Relaxed structures from a DFT study of a recoiling N atom in Si3N4; β-Si3N4 structure, on a threefold axis, bonded to 3 Si, 182-atom cell at 0 K, away from that neighbour, 58° from pointing at a bonded neighbour, 92° from the c axis, on a line that passes 1.2 Å from the N atom 2.5 Å ahead

They can include metastable forms, forms that only their symmetry keeps from distorting, and reference structures, such as a clean host or a free molecule. Many lattices were held, and may come from another functional. Learned potentials proposed many of the starting structures, and made any amorphous part.

A supercell after a recoil (104 N and 78 Si atoms), relaxed in r2SCAN:
182
Lattice="11.4032 6.5836 0 11.4032 -6.5836 2.9051 7.6021 0 -11.6204" pbc="T T T"
N 12.82 -0.136 -10.897
Si 10.016 1.237 -10.892
Si 13.007 1.591 -10.895
N 11.411 2.259 -10.898
N 16.226 2.259 -10.921
Si 18.801 3.977 -10.898
N 20.385 4.675 -10.896
N 14.132 -2.155 -9.473
Si 12.766 -1.088 -9.451
N 17.587 0.286 -9.452
Si 15.428 2.789 -9.468
N 15.206 4.493 -9.49
N 11.39 -2.132 -9.439
N 18.971 -2.134 -9.377
Si 9.807 -1.445 -9.445
Si 17.388 -1.434 -9.408
Si 20.361 -1.105 -9.429
N 9.984 0.279 -9.446
N 13.85 2.044 -9.442
N 21.454 1.974 -9.424
Si 23.017 2.736 -9.435
N 18.015 4.491 -9.448
Si 16.606 5.501 -9.447
Si 14.947 -2.689 -8.061
Si 17.637 1.313 -8.068
N 16.333 2.419 -8.076
Si 16.834 -4.98 -7.977
N 15.208 -4.366 -7.992
N 20.036 -4.297 -7.99
Si 22.606 -2.609 -7.993
N 16.478 -1.879 -8.01
N 24.187 -1.911 -8.004
N 20.319 -0.201 -7.951
N 12.826 -0.136 -7.996
N 28.055 -0.122 -7.988
Si 10.011 1.234 -7.998
Si 25.221 1.193 -7.99
Si 20.611 1.526 -7.972
Si 12.991 1.603 -7.993
N 11.396 2.26 -8.002
N 19.055 2.264 -7.989
N 23.853 2.261 -7.984
Si 18.814 3.986 -7.99
N 20.404 4.677 -7.987
N 16.635 6.442 -7.998
N 17.672 -4.448 -6.539
Si 19.275 -3.656 -6.538
N 11.438 -2.135 -6.531
N 21.83 -2.094 -6.538
N 14.291 -2.046 -6.538
Si 25.012 -1.461 -6.544
Si 9.834 -1.45 -6.54
Si 20.3 -1.258 -6.536
Si 12.797 -1.064 -6.537
Si 16.259 -1.018 -6.537
N 9.993 0.277 -6.546
N 25.169 0.261 -6.539
N 17.405 0.43 -6.537
N 15.744 0.551 -6.538
N 21.469 1.977 -6.535
N 13.757 2.109 -6.535
Si 15.46 2.521 -6.539
Si 23.03 2.725 -6.53
N 15.228 4.37 -6.543
N 18.025 4.494 -6.542
Si 13.661 5.062 -6.532
Si 16.571 5.446 -6.548
Si 16.83 -5 -5.103
N 15.205 -4.376 -5.089
N 12.45 -4.334 -5.079
N 20.031 -4.304 -5.089
Si 22.611 -2.605 -5.083
N 9 -1.907 -5.09
N 16.475 -1.882 -5.067
N 24.195 -1.918 -5.086
N 5.204 -0.153 -5.101
N 20.318 -0.201 -5.122
N 12.821 -0.136 -5.077
Si 10.012 1.224 -5.09
Si 25.221 1.173 -5.073
Si 20.608 1.527 -5.1
Si 12.985 1.605 -5.08
N 8.609 2.244 -5.096
N 11.387 2.264 -5.074
N 19.052 2.267 -5.086
Si 11.191 3.984 -5.085
Si 18.811 3.99 -5.092
N 12.778 4.673 -5.077
Si 14.946 -2.698 -5.017
Si 17.635 1.314 -5.008
N 16.329 2.421 -5
N 18.971 -2.138 -3.698
Si 17.386 -1.437 -3.669
N 17.623 -4.547 -3.636
Si 11.615 -3.855 -3.631
Si 19.203 -3.849 -3.643
N 14.128 -2.161 -3.605
N 6.607 -2.081 -3.636
N 11.39 -2.139 -3.626
N 21.784 -2.1 -3.636
Si 9.807 -1.453 -3.63
Si 5.187 -1.079 -3.638
Si 12.764 -1.093 -3.623
Si 20.362 -1.108 -3.644
N 25.2 0.231 -3.624
N 9.987 0.271 -3.638
N 17.585 0.285 -3.627
N 6.218 2.031 -3.643
N 13.844 2.042 -3.63
N 21.45 1.973 -3.648
Si 7.801 2.736 -3.645
Si 15.42 2.792 -3.61
N 10.378 4.478 -3.633
N 15.192 4.494 -3.592
Si 13.601 5.143 -3.626
Si 13.817 -5.381 -2.183
Si 16.788 -5.017 -2.191
N 12.418 -4.35 -2.179
N 15.198 -4.334 -2.183
Si 7.393 -2.604 -2.188
Si 14.983 -2.62 -2.165
N 8.981 -1.912 -2.175
N 16.561 -1.894 -2.2
N 20.387 -0.155 -2.191
N 5.214 -0.131 -2.181
N 12.809 -0.142 -2.175
Si 10.021 1.223 -2.189
Si 17.611 1.229 -2.166
Si 5.387 1.59 -2.183
Si 13.001 1.586 -2.178
Si 20.59 1.568 -2.191
N 8.619 2.245 -2.197
N 11.405 2.26 -2.181
N 16.22 2.261 -2.158
N 19.003 2.26 -2.189
Si 11.189 3.977 -2.182
N 12.769 4.685 -2.174
N 13.774 -6.302 -0.719
N 10.024 -4.56 -0.738
Si 11.607 -3.851 -0.73
N 6.582 -2.107 -0.74
N 11.395 -2.134 -0.712
N 14.178 -2.11 -0.719
N 18.992 -2.131 -0.749
Si 9.805 -1.453 -0.719
Si 17.4 -1.454 -0.743
Si 5.181 -1.083 -0.733
Si 12.775 -1.094 -0.721
Si 20.375 -1.094 -0.731
N 2.373 0.283 -0.722
N 9.987 0.272 -0.737
N 17.585 0.271 -0.725
N 6.229 2.045 -0.735
N 13.83 2.025 -0.714
Si 7.814 2.748 -0.746
Si 15.409 2.747 -0.712
N 10.385 4.473 -0.728
N 15.2 4.464 -0.715
Si 13.609 5.139 -0.726
Si 13.813 -5.355 0.728
N 12.413 -4.331 0.728
N 15.197 -4.319 0.727
Si 7.384 -2.61 0.706
Si 14.987 -2.604 0.731
N 8.965 -1.893 0.74
N 16.573 -1.906 0.716
N 12.789 -0.155 0.737
N 20.412 -0.14 0.721
Si 10.013 1.228 0.706
Si 17.616 1.22 0.726
Si 12.993 1.568 0.736
Si 20.592 1.581 0.719
N 16.221 2.244 0.734
N 11.405 2.257 0.73
N 19.002 2.258 0.719
N 10.024 -4.54 2.17
Si 11.606 -3.844 2.182
N 14.178 -2.101 2.183
N 19.012 -2.118 2.159
Si 17.417 -1.46 2.166
Si 20.396 -1.08 2.18
N 17.584 0.265 2.173
